Relaxed structures: P21/m TaSe3(10-1) on Im-3m Ta(110)

2 cells of TaSe3(10-1) on 11 of Ta(110), with [010] along [3-3-1]; the film is strained by +2.5% and −4.1% in the plane and +0.9% along its normal. The learned potential PET-MAD placed the film on the substrate, for up to three pairs of terminations. DFT then relaxed up to 6 Å on each side of the interface, with the rest of the substrate held and the rest of the film rigid, and the same atoms of each slab alone.

The interface (48 Se and 71 Ta atoms), relaxed in r2SCAN+rVV10:
119
Lattice="-6.6563 2.6896 0 -4.7545 -10.7582 0 0 0 40.32" pbc="T T F"
Ta -8.557 -8.071 7.09
Ta -5.705 -8.071 7.09
Ta -9.508 -5.382 7.09
Ta -6.656 -5.382 7.09
Ta -3.803 -5.382 7.09
Ta -7.607 -2.692 7.09
Ta -4.754 -2.692 7.09
Ta -1.901 -2.692 7.09
Ta -5.705 -0.003 7.09
Ta -2.852 -0.003 7.09
Ta -6.656 2.687 7.09
Ta -6.656 -9.414 9.296
Ta -10.46 -6.725 9.296
Ta -7.607 -6.725 9.296
Ta -4.754 -6.725 9.296
Ta -8.558 -4.035 9.296
Ta -5.705 -4.035 9.296
Ta -2.852 -4.035 9.296
Ta -6.656 -1.346 9.296
Ta -3.803 -1.346 9.296
Ta -0.951 -1.346 9.296
Ta -4.754 1.344 9.296
Ta -8.558 -8.069 11.66
Ta -5.705 -8.069 11.66
Ta -9.509 -5.379 11.66
Ta -6.656 -5.379 11.66
Ta -3.804 -5.379 11.66
Ta -7.607 -2.69 11.66
Ta -4.755 -2.69 11.66
Ta -1.902 -2.69 11.66
Ta -5.705 0 11.66
Ta -2.853 0 11.66
Ta 0 0 11.66
Ta -6.647 -9.401 13.9
Ta -3.815 -1.391 13.875
Ta -0.931 -1.351 13.904
Ta -4.741 1.326 13.928
Ta -10.471 -6.724 13.957
Ta -7.604 -6.695 13.952
Ta -4.729 -6.699 13.966
Ta -2.841 -4.052 13.998
Ta -8.551 -4.003 13.972
Ta -5.705 -4.031 13.952
Ta -6.648 -1.351 13.967
Ta -2.909 -0.119 16.048
Ta -8.519 -8.119 16.223
Ta -9.504 -5.36 16.236
Ta -1.789 -2.628 16.224
Ta -5.67 -7.968 16.279
Ta -6.681 -5.316 16.272
Ta -4.668 -2.738 16.305
Ta -5.677 -0.005 16.316
Ta -0.043 -0.041 16.255
Ta -3.828 -5.388 16.417
Ta -7.566 -2.627 16.372
Se -6.834 -9.501 17.907
Se -9.938 -7.088 18.128
Se -8.398 -4.163 18.314
Se -2.897 -3.69 18.263
Se -5.949 -1.784 18.293
Se -5.492 -6.254 18.411
Ta -3.871 -7.757 19.766
Ta -7.837 -6.267 19.766
Se -3.287 -0.967 20.235
Se -6.644 0.485 20.248
Se -5.272 -9.974 20.334
Se -8.623 -8.708 20.289
Ta -2.217 -3.182 21.047
Ta -5.667 -1.765 21.026
Se -3.263 -5.64 21.314
Se -6.671 -4.266 21.297
Se -6.016 -7.301 21.576
Se -9.353 -6.034 21.805
Ta -2.398 0.959 22.154
Ta -5.739 2.28 22.182
Se -4.155 -2.997 22.783
Se -7.46 -1.607 22.911
Se -4.796 -0.017 22.944
Se -1.471 -1.35 22.962
Ta -5.172 -5.364 23.355
Ta -8.501 -4.019 23.355
Se -5.121 -9.682 23.864
Se -8.449 -8.337 23.864
Se -4.106 -7.458 24.557
Se -7.434 -6.113 24.557
Se -3.104 -5.095 24.972
Se -6.433 -3.75 24.972
Se -3.662 -1.961 26.332
Se -6.99 -0.617 26.332
Se -2.662 0.404 26.748
Se -5.991 1.748 26.748
Se -6.401 -8.131 27.435
Se -9.729 -6.786 27.435
Ta -1.596 -1.692 27.948
Ta -4.925 -0.347 27.948
Se -5.351 -5.738 28.442
Se -8.679 -4.393 28.442
Se -2.658 -4.099 28.442
Se -5.987 -2.754 28.442
Ta -4.398 -8.058 29.205
Ta -7.726 -6.713 29.205
Se -0.734 0.253 29.639
Se -4.062 1.598 29.639
Se -3.437 -1.439 29.899
Se -6.765 -0.094 29.899
Ta -4.525 -3.89 30.338
Ta -7.853 -2.546 30.338
Se -6.268 -7.845 31.106
Se -9.596 -6.501 31.106
Se -3.577 -6.212 31.082
Se -6.905 -4.868 31.082
Ta -2.574 0.505 31.583
Ta -5.902 1.85 31.583
Se -2.524 -3.825 32.111
Se -5.853 -2.48 32.111
Se -1.511 -1.589 32.801
Se -4.84 -0.244 32.801
Se -5.256 -9.993 33.217
Se -8.584 -8.648 33.217

The strained slab of P21/m TaSe3(10-1) alone (48 Se and 16 Ta atoms), relaxed in r2SCAN+rVV10:
64
Lattice="-6.6563 2.6896 0 -4.7545 -10.7582 0 0 0 28.8" pbc="T T F"
Se -6.254 -7.831 6.86
Se -9.582 -6.486 6.86
Se -5.226 -5.428 7.233
Se -8.554 -4.083 7.233
Se -4.202 -3.198 7.948
Se -7.531 -1.854 7.948
Ta -4.165 -7.529 8.436
Ta -7.493 -6.184 8.436
Se -5.228 -9.945 8.929
Se -8.556 -8.6 8.929
Se -3.164 -0.818 8.994
Se -6.492 0.527 8.994
Ta -2.21 -3.135 9.73
Ta -5.538 -1.791 9.73
Se -3.301 -5.59 10.154
Se -6.629 -4.245 10.154
Se -6.004 -7.273 10.391
Se -9.332 -5.928 10.391
Ta -7.092 -9.728 10.842
Ta -10.42 -8.384 10.842
Se -4.079 -2.928 11.632
Se -7.407 -1.584 11.632
Se -1.386 -1.289 11.597
Se -4.714 0.056 11.597
Ta -5.139 -5.333 12.104
Ta -8.468 -3.988 12.104
Se -5.088 -9.651 12.613
Se -8.416 -8.306 12.613
Se -4.073 -7.427 13.305
Se -7.402 -6.082 13.305
Se -3.072 -5.064 13.72
Se -6.4 -3.719 13.72
Se -3.629 -1.931 15.08
Se -6.957 -0.586 15.08
Se -2.629 0.434 15.497
Se -5.958 1.779 15.497
Se -6.368 -8.1 16.183
Se -9.696 -6.755 16.183
Ta -1.563 -1.661 16.696
Ta -4.892 -0.316 16.696
Se -5.318 -5.708 17.191
Se -8.646 -4.363 17.191
Se -2.625 -4.068 17.19
Se -5.954 -2.723 17.19
Ta -4.365 -8.027 17.953
Ta -7.693 -6.682 17.953
Se -0.701 0.284 18.387
Se -4.029 1.628 18.387
Se -3.404 -1.408 18.647
Se -6.732 -0.064 18.647
Ta -4.492 -3.86 19.086
Ta -7.82 -2.515 19.086
Se -3.544 -6.182 19.83
Se -6.872 -4.837 19.83
Se -6.235 -7.815 19.855
Se -9.563 -6.47 19.855
Ta -2.541 0.536 20.331
Ta -5.869 1.88 20.331
Se -2.491 -3.794 20.859
Se -5.82 -2.45 20.859
Se -1.478 -1.558 21.55
Se -4.807 -0.213 21.55
Se -5.223 -9.962 21.966
Se -8.551 -8.617 21.966
